Relaxed structures: P63/mmc Mg(10-10) on P63/mmc Zr(10-10)

5 cells of Mg(10-10) on 5 of Zr(10-10), with [2-423] along [2-423]; the film is strained by +1.2% and −0.1% in the plane and −0.2% along its normal. The learned potential PET-MAD placed the film on the substrate, for up to three pairs of terminations. DFT then relaxed up to 6 Å on each side of the interface, with the rest of the substrate held and the rest of the film rigid, and the same atoms of each slab alone.

The interface (Mg50Zr50), relaxed in r2SCAN+rVV10:
100
Lattice="-6.4726 5.1401 0 -3.2363 -10.2802 0 0 0 40.32" pbc="T T F"
Zr -6.489 -6.423 7.39
Zr -3.252 -6.423 7.39
Zr -6.489 -1.283 7.39
Zr -3.252 -1.283 7.39
Zr -6.489 3.857 7.39
Zr -8.104 -3.854 8.275
Zr -4.868 -3.854 8.275
Zr -1.632 -3.854 8.275
Zr -4.868 1.286 8.275
Zr -1.632 1.286 8.275
Zr -4.862 -6.42 10.076
Zr -8.098 -1.28 10.076
Zr -4.862 -1.28 10.076
Zr -1.626 -1.28 10.076
Zr -4.862 3.86 10.076
Zr -3.243 -8.99 10.985
Zr -6.48 -3.85 10.985
Zr -3.243 -3.85 10.985
Zr -6.48 1.29 10.985
Zr -3.243 1.29 10.985
Zr -6.473 -6.425 12.842
Zr -3.236 -6.425 12.842
Zr -6.473 -1.285 12.842
Zr -3.236 -1.285 12.842
Zr -6.473 3.855 12.842
Zr -8.091 -3.855 13.776
Zr -4.854 -3.855 13.776
Zr -1.618 -3.855 13.776
Zr -4.854 1.285 13.776
Zr -1.618 1.285 13.776
Zr -8.094 -1.271 15.631
Zr -4.835 -1.294 15.618
Zr -8.085 -6.417 15.661
Zr -4.833 -6.448 15.691
Zr -1.615 -1.274 15.691
Zr -6.471 -3.882 16.49
Zr -6.466 1.324 16.497
Zr -3.273 1.265 16.511
Zr -3.215 -8.988 16.557
Zr -3.26 -3.859 16.568
Zr -6.408 -1.319 18.205
Zr -6.444 -6.405 18.441
Zr -3.146 -6.446 18.59
Zr -3.167 -1.262 18.583
Zr -6.446 3.839 18.56
Zr -1.676 1.329 19.118
Zr -1.635 -3.9 19.165
Zr -4.846 1.273 19.243
Zr -8.062 -3.872 19.277
Zr -4.745 -3.858 19.281
Mg -6.305 -1.098 21.163
Mg -4.982 -6.874 21.254
Mg -7.899 -6.353 21.374
Mg -0.945 -0.24 21.45
Mg -3.364 -2.13 21.734
Mg -6.771 1.979 21.683
Mg -2.733 -5.049 21.9
Mg -6.121 -4.116 21.895
Mg -8.82 -2.954 22.068
Mg -3.664 0.992 22.105
Mg -4.431 -8.701 24.066
Mg -4.901 -5.651 24.095
Mg -5.513 -2.444 24.119
Mg -6.192 0.483 24.091
Mg -6.851 3.671 24.097
Mg -7.85 -4.553 24.711
Mg -2.619 -3.545 24.77
Mg -8.52 -1.503 24.803
Mg -3.292 -0.486 24.832
Mg -3.996 2.641 24.783
Mg -4.634 -7.158 26.723
Mg -5.281 -4.074 26.723
Mg -5.928 -0.99 26.723
Mg -0.75 0.038 26.723
Mg -6.576 2.094 26.723
Mg -7.547 -6.13 27.628
Mg -2.368 -5.102 27.628
Mg -8.194 -3.046 27.628
Mg -3.016 -2.018 27.628
Mg -3.663 1.066 27.628
Mg -4.307 -8.698 29.482
Mg -4.954 -5.614 29.482
Mg -5.601 -2.53 29.482
Mg -6.249 0.554 29.482
Mg -6.896 3.638 29.482
Mg -7.868 -4.588 30.32
Mg -2.69 -3.56 30.32
Mg -8.516 -1.503 30.32
Mg -3.338 -0.475 30.32
Mg -3.985 2.609 30.32
Mg -4.631 -7.159 32.257
Mg -5.278 -4.075 32.257
Mg -5.925 -0.991 32.257
Mg -0.747 0.037 32.257
Mg -6.572 2.093 32.257
Mg -7.543 -6.131 32.998
Mg -2.365 -5.103 32.998
Mg -8.191 -3.046 32.998
Mg -3.012 -2.018 32.998
Mg -3.66 1.066 32.998

The strained slab of P63/mmc Mg(10-10) alone (Mg50), relaxed in r2SCAN+rVV10:
50
Lattice="-6.4726 5.1401 0 -3.2363 -10.2802 0 0 0 25.6" pbc="T T F"
Mg -4.622 -7.157 6.936
Mg -5.27 -4.073 6.936
Mg -5.917 -0.989 6.937
Mg -0.739 0.039 6.936
Mg -6.564 2.095 6.936
Mg -7.535 -6.13 7.66
Mg -2.357 -5.101 7.661
Mg -8.183 -3.045 7.661
Mg -3.005 -2.017 7.66
Mg -3.651 1.067 7.66
Mg -4.3 -8.699 9.653
Mg -4.947 -5.615 9.652
Mg -5.594 -2.531 9.653
Mg -6.242 0.554 9.653
Mg -6.89 3.637 9.652
Mg -7.861 -4.587 10.482
Mg -2.683 -3.559 10.482
Mg -8.508 -1.503 10.482
Mg -3.33 -0.475 10.482
Mg -3.977 2.609 10.482
Mg -4.627 -7.158 12.346
Mg -5.274 -4.074 12.346
Mg -5.921 -0.99 12.346
Mg -0.743 0.038 12.346
Mg -6.569 2.094 12.346
Mg -7.54 -6.13 13.251
Mg -2.361 -5.102 13.251
Mg -8.187 -3.046 13.251
Mg -3.009 -2.018 13.251
Mg -3.656 1.066 13.251
Mg -4.3 -8.698 15.105
Mg -4.947 -5.614 15.105
Mg -5.594 -2.53 15.105
Mg -6.242 0.554 15.105
Mg -6.889 3.638 15.105
Mg -7.861 -4.587 15.944
Mg -2.683 -3.559 15.944
Mg -8.509 -1.503 15.944
Mg -3.331 -0.475 15.944
Mg -3.978 2.609 15.944
Mg -4.624 -7.159 17.88
Mg -5.271 -4.074 17.88
Mg -5.918 -0.99 17.88
Mg -0.74 0.038 17.88
Mg -6.565 2.094 17.88
Mg -7.536 -6.13 18.622
Mg -2.358 -5.102 18.622
Mg -8.184 -3.046 18.622
Mg -3.005 -2.018 18.622
Mg -3.653 1.066 18.622
